Relaxed structures from a DFT study of these cases:
- tetrakis(dimethylamido)hafnium adsorbed on a full inhibitor layer of butanal (bound by butanal → C4H7O* + ½ H2; 5.6 per nm²) on bare TiN(100)
- the reaction [C4H7O]* + Hf(NMe2)4 → NMe2* + [C4H7O]Hf(NMe2)3* (Hf(NMe2)4 = tetrakis(dimethylamido)hafnium) at a full inhibitor layer of butanal (bound by butanal → C4H7O* + ½ H2; 5.6 per nm²) on bare TiN(100)
- tetrakis(dimethylamido)hafnium adsorbed on a full inhibitor layer of butanal (bound by butanal → C4H7O* + ½ H2; 5.6 per nm²), less one molecule per cell, on bare TiN(100)
- the reaction [C4H7O]* + Hf(NMe2)4 → NMe2* + [C4H7O]Hf(NMe2)3* (Hf(NMe2)4 = tetrakis(dimethylamido)hafnium) at a full inhibitor layer of butanal (bound by butanal → C4H7O* + ½ H2; 5.6 per nm²), less one molecule per cell, on bare TiN(100)
- the reaction Hf(NMe2)4 → C8H23HfN4* + H* (by C-H scission, on the surface's metal atoms; Hf(NMe2)4 = tetrakis(dimethylamido)hafnium) at a full inhibitor layer of butanal (bound by butanal → C4H7O* + ½ H2; 5.6 per nm²), less one molecule per cell, on bare TiN(100)

They can include metastable forms and reference structures, such as a clean host or a free molecule. Learned potentials proposed many of the starting structures, and made any amorphous part.

A slab (C44H87HfN84O9Ti80), relaxed in r2SCAN+rVV10 with the first 80 atoms held:
305
Lattice="13.3585 0 0 0 13.3585 0 0 0 32.5" pbc="T T F"
N 0 0 6
N 6.679 0 6
Ti 4.676 0.668 6
Ti 11.355 0.668 6
N 2.672 1.336 6
N 9.351 1.336 6
Ti 0.668 2.004 6
Ti 7.347 2.004 6
N 5.343 2.672 6
N 12.023 2.672 6
Ti 3.34 3.34 6
Ti 10.019 3.34 6
N 1.336 4.008 6
N 8.015 4.008 6
Ti 6.011 4.676 6
Ti 12.691 4.676 6
N 4.008 5.343 6
N 10.687 5.343 6
Ti 2.004 6.011 6
Ti 8.683 6.011 6
N 0 6.679 6
N 6.679 6.679 6
Ti 4.676 7.347 6
Ti 11.355 7.347 6
N 2.672 8.015 6
N 9.351 8.015 6
Ti 0.668 8.683 6
Ti 7.347 8.683 6
N 5.343 9.351 6
N 12.023 9.351 6
Ti 3.34 10.019 6
Ti 10.019 10.019 6
N 1.336 10.687 6
N 8.015 10.687 6
Ti 6.011 11.355 6
Ti 12.691 11.355 6
N 4.008 12.023 6
N 10.687 12.023 6
Ti 2.004 12.691 6
Ti 8.683 12.691 6
Ti 0 0 8.112
Ti 6.679 0 8.112
N 4.676 0.668 8.112
N 11.355 0.668 8.112
Ti 2.672 1.336 8.112
Ti 9.351 1.336 8.112
N 0.668 2.004 8.112
N 7.347 2.004 8.112
Ti 5.343 2.672 8.112
Ti 12.023 2.672 8.112
N 3.34 3.34 8.112
N 10.019 3.34 8.112
Ti 1.336 4.008 8.112
Ti 8.015 4.008 8.112
N 6.011 4.676 8.112
N 12.691 4.676 8.112
Ti 4.008 5.343 8.112
Ti 10.687 5.343 8.112
N 2.004 6.011 8.112
N 8.683 6.011 8.112
Ti 0 6.679 8.112
Ti 6.679 6.679 8.112
N 4.676 7.347 8.112
N 11.355 7.347 8.112
Ti 2.672 8.015 8.112
Ti 9.351 8.015 8.112
N 0.668 8.683 8.112
N 7.347 8.683 8.112
Ti 5.343 9.351 8.112
Ti 12.023 9.351 8.112
N 3.34 10.019 8.112
N 10.019 10.019 8.112
Ti 1.336 10.687 8.112
Ti 8.015 10.687 8.112
N 6.011 11.355 8.112
N 12.691 11.355 8.112
Ti 4.008 12.023 8.112
Ti 10.687 12.023 8.112
N 2.004 12.691 8.112
N 8.683 12.691 8.112
N 6.682 0 10.236
Ti 4.678 0.653 10.223
Ti 11.369 0.669 10.229
N 2.676 1.334 10.226
Ti 0.673 2.003 10.214
Ti 7.36 2.022 10.217
N 5.338 2.664 10.242
N 12.022 2.673 10.228
Ti 3.332 3.362 10.209
Ti 10.006 3.356 10.219
N 1.332 4.005 10.246
Ti 6.009 4.655 10.249
Ti 12.692 4.678 10.218
Ti 2.024 5.988 10.246
Ti 8.709 6.012 10.223
N 0.001 6.682 10.236
N 6.684 6.682 10.249
Ti 4.661 7.349 10.231
Ti 11.33 7.36 10.228
N 2.667 8.017 10.247
Ti 0.655 8.689 10.226
Ti 7.362 8.716 10.228
Ti 3.369 10.033 10.221
Ti 10.02 9.994 10.237
N 1.339 10.682 10.233
Ti 6.005 11.334 10.221
Ti 12.684 11.356 10.228
N 10.682 12.018 10.241
Ti 1.996 12.682 10.216
Ti 8.675 12.67 10.231
N 9.356 1.332 10.251
N 8.014 4.016 10.265
N 4.016 5.344 10.261
N 10.694 5.349 10.266
N 9.344 8.014 10.278
N 5.349 9.342 10.269
N 12.02 9.351 10.273
N 8.018 10.69 10.278
N 4.01 12.025 10.261
N 0.002 13.356 10.266
Ti 6.669 0.006 12.214
Ti 2.678 1.327 12.201
Ti 12.04 2.662 12.219
Ti 0.017 6.68 12.213
Ti 6.659 6.663 12.225
Ti 1.329 10.688 12.217
Ti 10.692 12.041 12.221
N 4.675 0.674 12.312
N 11.354 0.673 12.349
Ti 9.352 1.345 12.313
N 0.679 1.991 12.31
N 7.332 1.984 12.296
Ti 5.336 2.693 12.297
N 3.328 3.323 12.28
N 10.05 3.345 12.278
N 12.704 4.678 12.269
N 8.676 5.999 12.304
N 4.678 7.318 12.31
N 11.372 7.345 12.305
Ti 2.696 8.022 12.288
N 0.671 8.689 12.332
N 7.325 8.684 12.313
N 3.333 10.039 12.281
N 10.022 10.034 12.317
N 6.006 11.366 12.306
N 12.69 11.357 12.325
N 2.011 12.689 12.302
N 8.686 12.706 12.341
Ti 8.014 4.007 12.42
N 6.027 4.683 12.36
Ti 3.988 5.315 12.364
N 2.001 6.009 12.383
Ti 5.359 9.352 12.442
Ti 1.344 3.986 12.477
Ti 10.705 5.341 12.51
Ti 12.028 9.346 12.549
Ti 4.001 12.038 12.545
Ti 0.005 13.355 12.524
Ti 9.334 8.015 12.55
Ti 8.01 10.708 12.57
O 9.204 7.98 14.346
O 8.181 3.651 14.361
O 10.86 5.308 14.354
H 3.227 7.253 14.426
O 5.089 9.211 14.356
O 11.98 9.338 14.41
O 7.968 10.784 14.403
O 3.951 12.154 14.385
O 0.063 13.306 14.385
N 1.058 3.953 14.467
H 12.374 3.328 14.561
O 4.017 4.897 14.617
C 9.134 2.844 14.748
H 0.817 8.161 14.68
H 8.211 0.911 14.759
C 9.132 1.478 14.837
H 0.247 2.039 14.761
H 6.702 1.99 14.829
C 4.948 3.931 14.808
H 1.915 5.813 14.838
H 0.185 5.888 14.811
C 2.951 8.227 14.836
H 5.555 0.644 14.917
H 3.664 2.262 14.859
C 4.699 2.6 14.888
H 5.975 4.28 14.927
C 3.918 9.19 14.927
H 1.48 10.556 14.927
C 0.021 3.079 14.976
H 10.073 3.343 15
C 1.023 5.228 15.107
H 5.287 6.892 15.148
H 10.411 13.149 15.167
H 11.213 1.323 15.333
C 5.784 1.646 15.296
C 1.575 8.445 15.416
H 10.461 10.307 15.386
H 12.429 11.858 15.441
C 10.272 0.809 15.549
H 8.873 5.696 15.476
C 11.317 5.785 15.507
H 11.562 6.849 15.493
C 11.303 9.623 15.517
H 3.697 10.084 15.506
C 13.084 12.728 15.531
H 2.414 12.902 15.518
C 8.879 7.768 15.62
C 8.028 11.232 15.648
C 3.421 12.481 15.562
C 1.326 9.892 15.791
H 8.803 11.98 15.831
H 6.657 6.174 15.986
H 13.25 3.188 16.061
C 8.773 6.544 16.143
C 5.786 6.816 16.113
H 0.314 10.04 16.147
H 0.874 5.157 16.207
H 8.736 8.674 16.206
H 1.381 7.802 16.282
H 1.984 2.814 16.424
H 6.163 7.814 16.361
H 6.483 10.074 16.433
H 11.17 4.009 16.607
C 11.453 5.058 16.623
H 2.009 10.249 16.562
Hf 3.233 5.311 16.708
C 11.591 9.114 16.725
C 7.245 10.818 16.655
H 5.045 11.82 16.664
C 4.049 12.25 16.724
C 0.15 13.139 16.733
H 0.799 0.65 16.783
C 6.023 1.57 16.802
H 12.414 8.408 16.806
H 6.799 0.832 17.021
C 10.04 0.772 17.059
N 4.882 6.335 17.139
H 3.004 1.63 17.228
H 6.343 2.539 17.19
H 9.039 0.404 17.29
H 5.12 1.267 17.326
C 2.461 2.572 17.382
H 8.693 4.108 17.395
H 7.037 4.705 17.4
H 10.113 1.78 17.476
H 10.769 0.136 17.562
C 8.566 6.255 17.596
H 2.965 8.246 17.704
N 3.339 3.641 17.798
C 8.025 4.848 17.843
H 13.061 5.771 17.85
C 11.98 5.596 17.917
H 10.265 10.335 17.865
H 12.251 11.863 17.873
H 7.919 7.015 18.047
C 10.805 9.386 17.966
C 13.177 12.43 18.007
H 2.478 12.93 17.989
H 1.665 2.386 18.122
H 9.524 6.339 18.121
H 11.547 6.581 18.122
H 10.027 8.618 18.077
C 7.368 11.329 18.055
H 8.283 11.923 18.149
C 3.481 12.507 18.08
N 2.227 6.335 18.208
H 0.587 11.675 18.228
H 6.541 12.016 18.285
H 1.35 8.261 18.446
C 5.26 6.739 18.479
C 2.333 7.763 18.451
H 5.427 7.824 18.521
H 2.762 10.503 18.537
H 4.086 13.26 18.605
H 6.176 6.251 18.821
H 12.181 3.682 18.91
H 7.948 4.629 18.91
H 8.19 9.521 18.944
H 12.323 0.787 19.041
H 4.573 2.448 19.025
H 4.423 10.798 19.041
C 3.433 11.253 18.956
C 3.987 3.375 19.06
C 11.695 4.648 19.076
H 6.438 9.642 19.051
C 7.365 10.216 19.102
C 13.069 0.007 19.208
H 10.622 4.462 19.172
H 1.366 4.674 19.197
H 4.469 6.488 19.184
C 11.652 9.377 19.237
H 12.455 10.114 19.196
H 4.664 4.188 19.323
H 0.667 0.502 19.396
C 1.628 5.717 19.378
H 2.777 7.961 19.439
H 12.116 8.398 19.382
H 0.715 6.244 19.689
H 3.25 3.264 19.87
H 12.056 5.044 20.026
H 3.086 11.491 19.964
H 11.04 9.587 20.118
H 7.447 10.624 20.112
H 12.795 12.819 20.113
H 2.317 5.752 20.239

A slab (C44H87HfN84O9Ti80), relaxed in r2SCAN+rVV10 with the first 80 atoms held:
305
Lattice="13.3585 0 0 0 13.3585 0 0 0 32.5" pbc="T T F"
N 0 0 6
N 6.679 0 6
Ti 4.676 0.668 6
Ti 11.355 0.668 6
N 2.672 1.336 6
N 9.351 1.336 6
Ti 0.668 2.004 6
Ti 7.347 2.004 6
N 5.343 2.672 6
N 12.023 2.672 6
Ti 3.34 3.34 6
Ti 10.019 3.34 6
N 1.336 4.008 6
N 8.015 4.008 6
Ti 6.011 4.676 6
Ti 12.691 4.676 6
N 4.008 5.343 6
N 10.687 5.343 6
Ti 2.004 6.011 6
Ti 8.683 6.011 6
N 0 6.679 6
N 6.679 6.679 6
Ti 4.676 7.347 6
Ti 11.355 7.347 6
N 2.672 8.015 6
N 9.351 8.015 6
Ti 0.668 8.683 6
Ti 7.347 8.683 6
N 5.343 9.351 6
N 12.023 9.351 6
Ti 3.34 10.019 6
Ti 10.019 10.019 6
N 1.336 10.687 6
N 8.015 10.687 6
Ti 6.011 11.355 6
Ti 12.691 11.355 6
N 4.008 12.023 6
N 10.687 12.023 6
Ti 2.004 12.691 6
Ti 8.683 12.691 6
Ti 0 0 8.112
Ti 6.679 0 8.112
N 4.676 0.668 8.112
N 11.355 0.668 8.112
Ti 2.672 1.336 8.112
Ti 9.351 1.336 8.112
N 0.668 2.004 8.112
N 7.347 2.004 8.112
Ti 5.343 2.672 8.112
Ti 12.023 2.672 8.112
N 3.34 3.34 8.112
N 10.019 3.34 8.112
Ti 1.336 4.008 8.112
Ti 8.015 4.008 8.112
N 6.011 4.676 8.112
N 12.691 4.676 8.112
Ti 4.008 5.343 8.112
Ti 10.687 5.343 8.112
N 2.004 6.011 8.112
N 8.683 6.011 8.112
Ti 0 6.679 8.112
Ti 6.679 6.679 8.112
N 4.676 7.347 8.112
N 11.355 7.347 8.112
Ti 2.672 8.015 8.112
Ti 9.351 8.015 8.112
N 0.668 8.683 8.112
N 7.347 8.683 8.112
Ti 5.343 9.351 8.112
Ti 12.023 9.351 8.112
N 3.34 10.019 8.112
N 10.019 10.019 8.112
Ti 1.336 10.687 8.112
Ti 8.015 10.687 8.112
N 6.011 11.355 8.112
N 12.691 11.355 8.112
Ti 4.008 12.023 8.112
Ti 10.687 12.023 8.112
N 2.004 12.691 8.112
N 8.683 12.691 8.112
N 6.681 0 10.234
Ti 4.677 0.657 10.222
Ti 11.372 0.667 10.228
N 2.677 1.336 10.226
N 9.357 1.331 10.248
Ti 0.676 2.007 10.216
Ti 7.359 2.021 10.215
N 5.337 2.666 10.244
N 12.023 2.673 10.229
Ti 3.33 3.364 10.216
Ti 10.007 3.355 10.215
N 1.334 4.007 10.249
Ti 6.01 4.655 10.248
Ti 12.696 4.678 10.221
Ti 8.708 6.012 10.22
N 0.001 6.682 10.239
N 6.683 6.682 10.248
Ti 4.66 7.351 10.229
Ti 11.33 7.36 10.229
Ti 0.655 8.687 10.228
Ti 7.363 8.716 10.224
Ti 3.365 10.032 10.222
Ti 10.021 9.993 10.236
N 1.338 10.682 10.233
Ti 6.005 11.336 10.218
Ti 12.684 11.353 10.228
N 10.683 12.018 10.24
Ti 1.995 12.685 10.216
Ti 8.676 12.669 10.228
N 8.014 4.014 10.263
N 4.016 5.346 10.264
N 10.695 5.348 10.264
Ti 2.022 5.988 10.25
N 2.666 8.016 10.251
N 9.343 8.013 10.28
N 5.349 9.343 10.266
N 12.02 9.35 10.274
N 8.018 10.69 10.278
N 4.009 12.027 10.261
N 0.002 13.356 10.267
Ti 6.668 0.006 12.212
Ti 2.679 1.333 12.203
Ti 12.041 2.661 12.218
Ti 0.017 6.68 12.217
Ti 6.658 6.662 12.223
Ti 1.325 10.688 12.216
Ti 10.695 12.041 12.22
N 4.675 0.679 12.31
N 11.356 0.672 12.349
Ti 9.355 1.34 12.306
N 0.68 1.993 12.309
N 7.333 1.981 12.288
Ti 5.338 2.7 12.302
N 3.334 3.333 12.298
N 10.051 3.342 12.269
N 12.703 4.677 12.274
N 8.673 5.995 12.297
N 4.677 7.321 12.304
N 11.368 7.343 12.307
Ti 2.696 8.022 12.3
N 0.67 8.69 12.334
N 7.323 8.685 12.308
N 3.331 10.044 12.277
N 10.021 10.029 12.319
N 6.007 11.367 12.304
N 12.689 11.355 12.324
N 2.011 12.691 12.299
N 8.687 12.705 12.335
Ti 8.016 4.004 12.413
N 6.028 4.685 12.363
Ti 3.995 5.325 12.353
N 1.999 6.009 12.396
Ti 5.365 9.355 12.426
Ti 1.344 3.991 12.514
Ti 10.701 5.339 12.501
Ti 9.325 8.009 12.549
Ti 4 12.042 12.534
Ti 0.007 13.352 12.52
Ti 12.019 9.343 12.553
Ti 8.014 10.71 12.565
O 8.199 3.614 14.344
O 10.829 5.304 14.34
O 9.144 7.943 14.347
O 5.076 9.173 14.341
O 11.961 9.328 14.414
O 7.986 10.794 14.393
O 3.954 12.162 14.375
O 0.072 13.288 14.382
N 1.065 3.913 14.48
H 12.375 3.338 14.615
H 3.302 7.15 14.594
H 0.215 2.007 14.736
C 9.155 2.809 14.727
H 0.803 8.065 14.691
H 5.534 0.652 14.847
H 8.227 0.879 14.761
C 9.149 1.446 14.832
H 6.735 1.951 14.799
O 4.144 4.97 14.757
C 2.952 8.152 14.841
C 3.854 9.18 14.8
H 3.713 2.348 14.863
C 4.76 2.643 14.897
C 5.05 3.969 14.877
H 1.988 5.725 14.923
H 1.389 10.484 14.897
C 0.024 3.045 14.991
H 10.097 3.31 14.966
H 6.088 4.284 14.989
H 0.248 5.801 15.069
C 1.114 5.136 15.222
H 3.531 10.148 15.168
H 10.429 13.116 15.158
H 11.229 1.291 15.328
C 5.807 1.629 15.262
H 8.671 5.594 15.349
C 1.568 8.374 15.41
H 10.41 10.247 15.387
H 12.457 11.834 15.448
C 10.289 0.776 15.542
C 11.269 5.788 15.496
H 11.499 6.855 15.482
C 11.265 9.579 15.518
C 13.105 12.711 15.531
H 2.456 12.984 15.51
C 8.764 7.661 15.592
C 8.05 11.218 15.647
C 3.43 12.492 15.554
H 5.574 7.343 15.697
C 1.303 9.822 15.773
H 8.842 11.942 15.85
C 8.576 6.417 16.048
H 13.292 3.118 16.084
H 8.67 8.539 16.231
H 0.303 9.951 16.173
H 1.083 4.963 16.318
H 1.396 7.744 16.288
H 2.172 2.954 16.43
H 6.476 10.076 16.372
H 2.016 10.204 16.504
H 11.139 4.004 16.581
C 11.41 5.055 16.607
C 7.244 10.798 16.631
C 11.548 9.056 16.721
H 4.989 11.684 16.653
C 4.027 12.186 16.715
C 0.171 13.13 16.73
H 0.812 0.648 16.777
C 6.058 1.476 16.76
C 5.568 7.568 16.762
H 12.384 8.365 16.803
H 6.807 0.699 16.934
Hf 3.452 5.373 16.862
H 5.015 8.51 16.905
C 10.053 0.737 17.052
H 6.597 7.75 17.064
H 3.119 1.689 17.194
H 6.416 2.411 17.191
H 8.34 3.927 17.204
H 9.054 0.364 17.282
H 5.151 1.177 17.28
C 2.625 2.651 17.383
H 6.759 4.703 17.363
H 10.121 1.746 17.469
C 8.445 6.063 17.496
N 4.957 6.508 17.532
H 10.784 0.104 17.555
C 7.787 4.71 17.73
H 13.001 5.781 17.843
H 2.846 8.22 17.841
H 10.14 10.199 17.839
N 3.563 3.649 17.86
C 11.924 5.584 17.91
H 9.454 6.018 17.92
H 12.27 11.864 17.878
C 10.738 9.288 17.955
C 7.345 11.267 18.047
C 13.198 12.429 18.009
H 2.501 12.948 17.989
H 1.812 2.476 18.105
H 11.467 6.553 18.135
H 7.936 6.852 18.059
H 10.011 8.471 18.068
C 3.479 12.469 18.074
H 0.605 11.675 18.239
H 8.265 11.845 18.18
N 2.188 6.256 18.253
H 6.522 11.958 18.277
C 2.207 7.678 18.542
H 1.201 8.128 18.495
H 2.663 10.502 18.533
H 4.128 13.187 18.596
H 7.771 4.451 18.793
H 12.166 3.657 18.873
H 8.126 9.426 18.908
H 6.372 9.552 18.947
C 3.372 11.219 18.95
H 12.341 0.796 19.025
H 4.641 2.285 19.046
C 11.65 4.606 19.048
C 5.16 6.709 18.955
H 4.34 10.717 19.029
C 4.174 3.275 19.115
H 10.581 4.387 19.122
H 1.335 4.523 19.118
C 7.298 10.12 19.057
C 13.089 0.02 19.199
H 6.188 6.462 19.25
H 4.979 7.755 19.232
C 11.573 9.345 19.233
H 12.316 10.142 19.197
H 0.687 0.52 19.379
H 4.951 3.986 19.394
C 1.576 5.558 19.368
H 12.111 8.405 19.382
H 4.481 6.091 19.544
H 2.59 7.873 19.556
H 0.646 6.046 19.687
H 3.431 3.231 19.925
H 11.982 4.994 20.012
H 3.041 11.473 19.959
H 10.939 9.507 20.107
H 7.343 10.494 20.082
H 12.819 12.843 20.112
H 2.24 5.548 20.249
